Relaxed structures: P63/mmc Ta4AlC3(0001) on Fm-3m TiC(100)

12 cells of Ta4AlC3(0001) on 11 of TiC(100), with [11-20] along [01-2]; the film is strained by +3.8% and −1.9% in the plane and −0.7% along its normal. The learned potential PET-MAD placed the film on the substrate, for up to three pairs of terminations. DFT then relaxed up to 6 Å on each side of the interface, with the rest of the substrate held and the rest of the film rigid, and the same atoms of each slab alone.

The interface (12 Al, 102 C, 48 Ta and 66 Ti atoms), relaxed in r2SCAN+rVV10:
228
Lattice="3.0589 9.1767 0 -9.1767 6.1178 0 0 0 35.84" pbc="T T F"
C -0.001 0 6.54
C -3.06 3.059 6.54
C -0.001 3.059 6.54
C -6.119 6.118 6.54
C -3.06 6.118 6.54
C -0.001 6.118 6.54
C -6.119 9.177 6.54
C -3.06 9.177 6.54
C -0.001 9.177 6.54
C -6.119 12.236 6.54
C -3.06 12.236 6.54
Ti -1.531 1.53 6.64
Ti -4.59 4.589 6.64
Ti -1.531 4.589 6.64
Ti 1.528 4.589 6.64
Ti -7.649 7.648 6.64
Ti -4.59 7.648 6.64
Ti -1.531 7.648 6.64
Ti 1.528 7.648 6.64
Ti -4.59 10.707 6.64
Ti -1.531 10.707 6.64
Ti -4.59 13.766 6.64
Ti -0.001 0.002 8.729
C -1.531 1.529 8.713
Ti -3.06 3.061 8.729
Ti -0.001 3.061 8.729
C -4.59 4.588 8.713
C -1.531 4.588 8.713
C 1.528 4.588 8.713
Ti -6.119 6.12 8.729
Ti -3.06 6.12 8.729
Ti -0.001 6.12 8.729
C -7.649 7.647 8.713
C -4.59 7.647 8.713
C -1.531 7.647 8.713
C 1.528 7.647 8.713
Ti -6.119 9.178 8.729
Ti -3.06 9.178 8.729
Ti -0.001 9.178 8.729
C -4.59 10.706 8.713
C -1.531 10.706 8.713
Ti -6.119 12.237 8.729
Ti -3.06 12.237 8.729
C -4.59 13.764 8.713
C 0 -0.001 10.866
Ti -1.53 1.532 10.874
C -3.059 3.058 10.866
C 0 3.058 10.866
Ti -4.589 4.591 10.874
Ti -1.53 4.591 10.874
Ti 1.528 4.591 10.874
C -6.118 6.117 10.866
C -3.059 6.117 10.866
C 0 6.117 10.866
Ti -7.648 7.649 10.874
Ti -4.589 7.65 10.874
Ti -1.53 7.649 10.874
Ti 1.528 7.649 10.874
C -6.118 9.176 10.866
C -3.059 9.176 10.866
C 0 9.176 10.866
Ti -4.589 10.708 10.874
Ti -1.53 10.708 10.874
C -6.118 12.235 10.866
C -3.059 12.235 10.866
Ti -4.589 13.767 10.874
Ti -3.063 3.055 13.014
Ti 0.004 3.052 13.017
C -4.586 4.592 13.05
C -1.527 4.591 13.049
Ti -9.174 6.122 13.008
Ti -6.12 6.123 13.009
Ti -3.058 6.128 13.008
Ti -0.004 6.113 13.004
C -7.654 7.638 13.041
C -4.592 7.647 13.034
C -1.53 7.652 13.045
Ti -6.121 9.176 13.021
Ti -3.056 9.184 13.022
Ti -0.009 9.184 13.015
C -7.647 10.703 13.041
C -4.587 10.713 13.038
C -1.525 10.714 13.044
Ti -6.118 12.22 13.008
Ti -3.059 12.231 13.015
C -1.53 1.527 13.057
C 1.525 7.643 13.053
C -4.592 13.763 13.055
Ti -4.586 4.605 15.121
Ti -1.54 4.577 15.121
Ti 1.521 7.635 15.088
Ti -4.598 7.657 15.144
Ti -4.597 13.749 15.124
Ti -1.531 1.516 15.151
C -0.005 3.043 15.206
C -3.038 3.083 15.207
C -6.129 6.099 15.207
C -3.062 6.129 15.204
C -0.004 6.113 15.205
Ti -7.655 7.623 15.166
Ti -1.525 7.67 15.162
C 3.03 9.137 15.227
C -6.117 9.164 15.184
C -3.062 9.194 15.186
C 0.007 9.176 15.232
Ti -7.642 10.693 15.166
Ti -4.581 10.712 15.16
Ti -1.516 10.73 15.175
C -6.124 12.237 15.231
C -3.045 12.262 15.211
Ti 0.072 3.005 17.245
Ti -0.048 6.045 17.212
Ti -6.129 6.135 17.25
Ti -3.087 6.234 17.232
Ti -6.111 9.139 17.226
Ti -3.086 9.222 17.222
Ti -2.999 3.112 17.257
Ti 3.023 9.14 17.279
Ti -0.09 9.219 17.303
Ti -6.098 12.111 17.294
Ti -3.013 12.241 17.26
C -7.697 7.55 17.398
C -4.641 7.667 17.402
C -4.525 10.732 17.403
C -1.48 10.787 17.43
C -1.568 7.717 17.482
C -7.6 10.639 17.454
C -1.511 1.529 17.688
C -1.526 4.613 17.701
C -4.551 4.602 17.781
C -4.59 13.766 17.827
C 1.469 7.565 18.132
Ta -7.962 7.15 19.631
Ta -4.927 7.77 19.611
Ta -4.101 10.791 19.615
Ta -1.074 11.5 19.625
Ta -1.062 3.199 19.681
Ta -6.066 4.691 19.669
Ta -2.979 5.277 19.679
Ta -1.923 8.47 19.689
Ta 1.223 9.346 19.688
Ta -7.112 10.163 19.676
Ta -5.989 13.328 19.688
Ta 0.253 6.454 19.755
C -3.279 7.212 20.835
C -5.364 9.564 20.842
C -2.331 10.282 20.833
C -2.343 1.918 20.874
C 0.759 2.729 20.858
C -4.363 4.14 20.875
C -1.227 5.006 20.859
C 1.843 5.796 20.892
C -6.329 6.527 20.858
C -0.214 8.1 20.91
C 2.875 8.896 20.918
C -4.325 12.604 20.868
Ta -0.55 1.452 22.133
Ta -2.618 3.71 22.14
Ta 0.431 4.472 22.133
Ta -7.686 5.269 22.137
Ta -4.642 6.003 22.112
Ta -1.61 6.742 22.14
Ta -6.664 8.322 22.104
Ta -3.626 9.056 22.121
Ta -0.569 9.823 22.14
Ta -5.671 11.379 22.133
Ta -2.62 12.111 22.129
Ta 1.473 7.545 22.19
C -0.896 3.215 23.473
C -5.988 4.726 23.465
C -2.938 5.498 23.474
C 0.133 6.276 23.474
C -8.025 7.047 23.467
C -4.976 7.788 23.461
C -1.923 8.556 23.472
C 1.148 9.346 23.478
C -7.012 10.088 23.469
C -3.957 10.837 23.468
C -0.902 11.616 23.474
C -5.973 13.159 23.473
Ta -2.236 1.938 24.782
Ta 0.823 2.702 24.782
Ta -4.275 4.232 24.782
Ta -1.216 4.996 24.782
Ta 1.843 5.761 24.782
Ta -6.314 6.526 24.782
Ta -3.255 7.291 24.782
Ta -0.196 8.055 24.782
Ta 2.863 8.82 24.782
Ta -5.294 9.585 24.782
Ta -2.236 10.35 24.782
Ta -4.275 12.644 24.782
C -0.526 1.431 26.061
C -2.566 3.726 26.061
C 0.493 4.49 26.061
C -7.664 5.255 26.061
C -4.605 6.02 26.061
C -1.546 6.785 26.061
C 1.513 7.549 26.061
C -6.644 8.314 26.061
C -3.585 9.079 26.061
C -0.526 9.843 26.061
C -5.624 11.373 26.061
C -2.566 12.137 26.061
Ta -0.848 3.224 27.243
Ta -5.946 4.753 27.243
Ta -2.887 5.518 27.243
Ta 0.172 6.283 27.243
Ta -7.985 7.048 27.243
Ta -4.926 7.812 27.243
Ta -1.867 8.577 27.243
Ta 1.192 9.342 27.243
Ta -6.965 10.106 27.243
Ta -3.906 10.871 27.243
Ta -0.848 11.636 27.243
Ta -5.946 13.165 27.243
Al -2.187 1.947 29.421
Al 0.872 2.712 29.421
Al -4.226 4.241 29.421
Al -1.167 5.006 29.421
Al 1.892 5.77 29.421
Al -6.265 6.535 29.421
Al -3.206 7.3 29.421
Al -0.147 8.065 29.421
Al 2.912 8.829 29.421
Al -5.245 9.594 29.421
Al -2.187 10.359 29.421
Al -4.226 12.653 29.421

The strained slab of P63/mmc Ta4AlC3(0001) alone (12 Al, 36 C and 48 Ta atoms), relaxed in r2SCAN+rVV10:
96
Lattice="3.0589 9.1767 0 -9.1767 6.1178 0 0 0 23.04" pbc="T T F"
Ta -0.913 3.186 6.668
Ta -6.011 4.715 6.668
Ta -2.952 5.48 6.668
Ta 0.107 6.245 6.668
Ta -8.05 7.01 6.668
Ta -4.992 7.774 6.668
Ta -1.933 8.539 6.668
Ta 1.126 9.304 6.668
Ta -7.031 10.069 6.668
Ta -3.972 10.833 6.668
Ta -0.913 11.598 6.668
Ta -6.011 13.127 6.668
C -2.253 1.917 7.806
C 0.806 2.682 7.806
C -4.292 4.211 7.806
C -1.233 4.976 7.806
C 1.825 5.74 7.806
C -6.332 6.505 7.806
C -3.273 7.27 7.806
C -0.214 8.035 7.806
C 2.845 8.799 7.806
C -5.312 9.564 7.806
C -2.253 10.329 7.806
C -4.292 12.623 7.806
Ta -0.534 1.411 9.095
Ta -2.574 3.705 9.095
Ta 0.485 4.47 9.095
Ta -7.672 5.235 9.095
Ta -4.613 6 9.095
Ta -1.554 6.764 9.095
Ta 1.505 7.529 9.095
Ta -6.652 8.294 9.095
Ta -3.593 9.059 9.095
Ta -0.534 9.823 9.095
Ta -5.633 11.353 9.095
Ta -2.574 12.117 9.095
C -0.862 3.196 10.434
C -5.96 4.725 10.434
C -2.901 5.49 10.434
C 0.158 6.255 10.434
C -7.999 7.02 10.434
C -4.94 7.784 10.434
C -1.881 8.549 10.434
C 1.178 9.314 10.433
C -6.98 10.079 10.434
C -3.921 10.843 10.434
C -0.862 11.608 10.434
C -5.96 13.137 10.434
Ta -2.202 1.926 11.741
Ta 0.857 2.691 11.741
Ta -4.242 4.22 11.741
Ta -1.183 4.985 11.741
Ta 1.876 5.75 11.741
Ta -6.281 6.514 11.741
Ta -3.222 7.279 11.741
Ta -0.163 8.044 11.741
Ta 2.896 8.808 11.741
Ta -5.261 9.573 11.741
Ta -2.202 10.338 11.741
Ta -4.242 12.632 11.741
C -0.493 1.42 13.02
C -2.532 3.714 13.02
C 0.527 4.479 13.02
C -7.63 5.243 13.02
C -4.572 6.008 13.02
C -1.513 6.773 13.02
C 1.546 7.538 13.02
C -6.611 8.302 13.02
C -3.552 9.067 13.02
C -0.493 9.832 13.02
C -5.591 11.361 13.02
C -2.532 12.126 13.02
Ta -0.814 3.212 14.202
Ta -5.913 4.742 14.202
Ta -2.854 5.506 14.202
Ta 0.205 6.271 14.202
Ta -7.952 7.036 14.202
Ta -4.893 7.801 14.202
Ta -1.834 8.565 14.202
Ta 1.225 9.33 14.202
Ta -6.932 10.095 14.202
Ta -3.873 10.86 14.202
Ta -0.814 11.624 14.202
Ta -5.913 13.154 14.202
Al -2.153 1.935 16.38
Al -4.192 4.229 16.38
Al -1.134 4.994 16.38
Al -6.232 6.524 16.38
Al -3.173 7.288 16.38
Al -0.114 8.053 16.38
Al -8.271 8.818 16.38
Al -5.212 9.582 16.38
Al -2.153 10.347 16.38
Al -7.251 11.877 16.38
Al -4.192 12.641 16.38
Al -6.232 14.936 16.38

The interface (12 Al, 102 C, 48 Ta and 66 Ti atoms), relaxed in r2SCAN+rVV10:
228
Lattice="3.0589 9.1767 0 -9.1767 6.1178 0 0 0 35.84" pbc="T T F"
C -0.001 0 6.631
C -3.06 3.059 6.631
C -0.001 3.059 6.631
C -6.119 6.118 6.631
C -3.06 6.118 6.631
C -0.001 6.118 6.631
C -6.119 9.177 6.631
C -3.06 9.177 6.631
C -0.001 9.177 6.631
C -6.119 12.236 6.631
C -3.06 12.236 6.631
Ti -1.531 1.53 6.732
Ti -4.59 4.589 6.732
Ti -1.531 4.589 6.732
Ti 1.528 4.589 6.732
Ti -7.649 7.648 6.732
Ti -4.59 7.648 6.732
Ti -1.531 7.648 6.732
Ti 1.528 7.648 6.732
Ti -4.59 10.707 6.732
Ti -1.531 10.707 6.732
Ti -4.59 13.766 6.732
Ti -0.001 0.002 8.821
C -1.531 1.529 8.804
Ti -3.06 3.061 8.821
Ti -0.001 3.061 8.821
C -4.59 4.588 8.804
C -1.531 4.588 8.804
C 1.528 4.588 8.804
Ti -6.119 6.12 8.821
Ti -3.06 6.12 8.821
Ti -0.001 6.12 8.821
C -7.649 7.647 8.804
C -4.59 7.647 8.804
C -1.531 7.647 8.804
C 1.528 7.647 8.804
Ti -6.119 9.178 8.821
Ti -3.06 9.178 8.821
Ti -0.001 9.178 8.821
C -4.59 10.706 8.804
C -1.531 10.706 8.804
Ti -6.119 12.237 8.821
Ti -3.06 12.237 8.821
C -4.59 13.764 8.804
C 0 -0.001 10.957
Ti -1.53 1.532 10.965
C -3.059 3.058 10.957
C 0 3.058 10.957
Ti -4.589 4.591 10.965
Ti -1.53 4.591 10.965
Ti 1.528 4.591 10.965
C -6.118 6.117 10.957
C -3.059 6.117 10.957
C 0 6.117 10.957
Ti -7.648 7.649 10.965
Ti -4.589 7.65 10.965
Ti -1.53 7.649 10.965
Ti 1.528 7.649 10.965
C -6.118 9.176 10.957
C -3.059 9.176 10.957
C 0 9.176 10.957
Ti -4.589 10.708 10.965
Ti -1.53 10.708 10.965
C -6.118 12.235 10.957
C -3.059 12.235 10.957
Ti -4.589 13.767 10.965
Ti -0.001 0 13.105
C -1.525 1.536 13.131
Ti -3.055 3.064 13.099
Ti 0.002 3.061 13.1
C -4.589 4.586 13.131
C -1.529 4.593 13.132
C 1.53 4.59 13.144
Ti -6.119 6.122 13.11
Ti -3.053 6.123 13.11
Ti 0.001 6.125 13.11
C -7.645 7.647 13.135
C -4.591 7.65 13.129
C -1.527 7.646 13.128
C 1.529 7.65 13.132
Ti -6.117 9.173 13.109
Ti -3.063 9.174 13.111
Ti 0.002 9.176 13.112
C -4.589 10.704 13.131
C -1.528 10.711 13.129
Ti -6.12 12.234 13.1
Ti -3.061 12.23 13.099
C -4.591 13.761 13.133
Ti -1.525 1.536 15.23
Ti -4.59 4.593 15.225
Ti -1.519 4.615 15.243
Ti 1.53 4.588 15.226
Ti -4.589 7.641 15.247
Ti 1.518 7.646 15.25
Ti -7.634 7.65 15.249
Ti -1.522 7.658 15.248
Ti -4.595 10.682 15.244
Ti -1.524 10.703 15.228
Ti -4.591 13.761 15.227
C -3.055 3.074 15.306
C 0.013 3.074 15.294
C -9.174 6.119 15.309
C -6.121 6.104 15.294
C -3.063 6.12 15.289
C 0.006 6.123 15.328
C -6.122 9.171 15.332
C -3.052 9.175 15.286
C 0.007 9.193 15.288
C -6.128 12.222 15.293
C -3.061 12.226 15.305
Ti -3.058 3.093 17.312
Ti -0.004 3.066 17.302
Ti -9.173 6.118 17.317
Ti -6.134 6.068 17.33
Ti -3.079 6.13 17.323
Ti -3.027 9.169 17.323
Ti 0.025 9.233 17.331
Ti -6.115 12.231 17.3
Ti -3.059 12.204 17.312
Ti -0.007 6.156 17.393
Ti -6.105 9.14 17.395
C -1.498 1.581 17.49
C -4.612 4.578 17.501
C -1.55 4.624 17.501
C -7.627 7.606 17.519
C -4.582 7.627 17.465
C -1.527 7.668 17.453
C 1.519 7.688 17.491
C -4.568 10.672 17.483
C -1.503 10.721 17.479
C -4.616 13.714 17.508
C 1.529 4.587 17.805
Al -1.557 7.794 19.433
Al -4.326 10.387 19.449
Al -1.341 1.773 19.493
Al -4.751 4.593 19.509
Al -1.779 4.955 19.481
Al -7.353 7.287 19.511
Al -4.473 7.547 19.451
Al 1.295 7.969 19.474
Al -1.394 10.721 19.478
Al -4.803 13.462 19.521
Al -6.783 11.575 19.721
Al 0.604 3.617 19.757
Ta -2.617 9.163 21.64
Ta -6.622 5.376 21.695
Ta -3.542 6.085 21.657
Ta -0.505 6.815 21.713
Ta -5.658 8.425 21.71
Ta 0.446 9.853 21.674
Ta 0.462 1.515 21.774
Ta -1.52 3.746 21.792
Ta -4.642 11.491 21.799
Ta -1.548 12.212 21.76
Ta -6.625 13.709 21.785
Ta 1.511 4.554 21.956
C -3.263 4.301 22.925
C -8.341 5.84 22.935
C -5.265 6.635 22.896
C -2.224 7.372 22.899
C 0.803 8.113 22.945
C -4.285 9.66 22.937
C -1.238 10.395 22.926
C -3.248 12.747 22.922
C -1.259 1.96 22.967
C -0.237 5.062 22.988
C -7.345 8.857 22.993
C -6.303 11.977 23.031
Ta -2.941 2.509 24.21
Ta -4.963 4.834 24.191
Ta -1.917 5.573 24.206
Ta 1.144 6.352 24.243
Ta -7.005 7.109 24.209
Ta -3.941 7.88 24.183
Ta -0.902 8.639 24.185
Ta 2.159 9.392 24.202
Ta -2.93 10.94 24.199
Ta -4.948 13.247 24.229
Ta 0.122 3.272 24.257
Ta -5.974 10.168 24.25
C 0.455 1.495 25.54
C -1.585 3.789 25.54
C 1.474 4.554 25.54
C -6.683 5.319 25.54
C -3.624 6.083 25.54
C -0.565 6.848 25.54
C 2.494 7.613 25.54
C -5.663 8.377 25.54
C -2.604 9.142 25.54
C 0.455 9.907 25.54
C -4.644 11.436 25.54
C -1.585 12.201 25.54
Ta -1.274 2 26.851
Ta -3.314 4.294 26.851
Ta -0.255 5.059 26.851
Ta -8.412 5.823 26.851
Ta -5.353 6.588 26.851
Ta -2.294 7.353 26.851
Ta 0.765 8.117 26.851
Ta -7.392 8.882 26.851
Ta -4.333 9.647 26.851
Ta -1.274 10.412 26.851
Ta -6.373 11.941 26.851
Ta -3.314 12.706 26.851
C -2.985 2.507 28.13
C 0.074 3.272 28.13
C -5.024 4.801 28.13
C -1.965 5.566 28.13
C 1.094 6.331 28.13
C -7.063 7.095 28.13
C -4.004 7.86 28.13
C -0.945 8.625 28.13
C 2.113 9.39 28.13
C -6.043 10.154 28.13
C -2.985 10.919 28.13
C -5.024 13.213 28.13
Ta 0.403 1.486 29.316
Ta -1.636 3.78 29.316
Ta 1.423 4.545 29.316
Ta -6.734 5.309 29.316
Ta -3.675 6.074 29.316
Ta -0.616 6.839 29.316
Ta 2.443 7.604 29.316
Ta -5.714 8.368 29.316
Ta -2.655 9.133 29.316
Ta 0.403 9.898 29.316
Ta -4.695 11.427 29.316
Ta -1.636 12.192 29.316

The strained slab of P63/mmc Ta4AlC3(0001) alone (12 Al, 36 C and 48 Ta atoms), relaxed in r2SCAN+rVV10:
96
Lattice="3.0589 9.1767 0 -9.1767 6.1178 0 0 0 23.04" pbc="T T F"
Al -2.857 2.516 6.593
Al 0.201 3.281 6.593
Al -4.898 4.81 6.593
Al -1.837 5.575 6.594
Al 1.221 6.341 6.594
Al -6.936 7.104 6.594
Al -3.876 7.872 6.594
Al -0.818 8.635 6.594
Al 2.24 9.399 6.594
Al -5.916 10.162 6.593
Al -2.858 10.927 6.594
Al -4.896 13.225 6.594
Ta -1.528 3.78 8.817
Ta -6.626 5.31 8.818
Ta -3.568 6.075 8.817
Ta -0.509 6.839 8.817
Ta -8.666 7.604 8.817
Ta -5.607 8.369 8.818
Ta -2.548 9.133 8.818
Ta 0.511 9.898 8.818
Ta -7.646 10.663 8.817
Ta -4.587 11.428 8.817
Ta -1.528 12.192 8.817
Ta -6.626 13.722 8.817
C -1.202 1.995 10.013
C -3.241 4.289 10.013
C -0.182 5.054 10.013
C -8.34 5.819 10.013
C -5.28 6.583 10.013
C -2.222 7.348 10.013
C 0.837 8.113 10.013
C -7.32 8.878 10.013
C -4.261 9.643 10.013
C -1.202 10.407 10.013
C -6.3 11.937 10.013
C -3.241 12.701 10.013
Ta -2.907 2.508 11.285
Ta 0.152 3.273 11.285
Ta -4.946 4.802 11.285
Ta -1.887 5.567 11.285
Ta 1.172 6.332 11.285
Ta -6.985 7.097 11.285
Ta -3.926 7.861 11.285
Ta -0.868 8.626 11.285
Ta 2.191 9.391 11.285
Ta -5.966 10.155 11.285
Ta -2.907 10.92 11.285
Ta -4.946 13.214 11.285
C 0.473 1.481 12.604
C -1.566 3.775 12.604
C 1.492 4.54 12.604
C -6.665 5.304 12.604
C -3.606 6.069 12.604
C -0.547 6.834 12.604
C 2.512 7.598 12.604
C -5.645 8.363 12.604
C -2.586 9.128 12.604
C 0.473 9.893 12.604
C -4.625 11.422 12.604
C -1.566 12.187 12.604
Ta -1.256 1.985 13.915
Ta -3.296 4.28 13.915
Ta -0.237 5.044 13.915
Ta -8.394 5.809 13.915
Ta -5.335 6.574 13.915
Ta -2.276 7.338 13.915
Ta 0.783 8.103 13.915
Ta -7.374 8.868 13.915
Ta -4.315 9.633 13.915
Ta -1.256 10.397 13.915
Ta -6.354 11.927 13.915
Ta -3.296 12.692 13.915
C -2.966 2.493 15.194
C 0.093 3.258 15.194
C -5.006 4.787 15.194
C -1.947 5.552 15.194
C 1.112 6.316 15.194
C -7.045 7.081 15.194
C -3.986 7.846 15.194
C -0.927 8.611 15.194
C 2.132 9.375 15.194
C -6.025 10.14 15.194
C -2.966 10.905 15.194
C -5.006 13.199 15.194
Ta 0.422 1.472 16.381
Ta -1.618 3.766 16.381
Ta 1.441 4.53 16.381
Ta -6.716 5.295 16.381
Ta -3.657 6.06 16.381
Ta -0.598 6.825 16.381
Ta 2.461 7.589 16.381
Ta -5.696 8.354 16.381
Ta -2.637 9.119 16.381
Ta 0.422 9.883 16.381
Ta -4.677 11.413 16.381
Ta -1.618 12.178 16.381
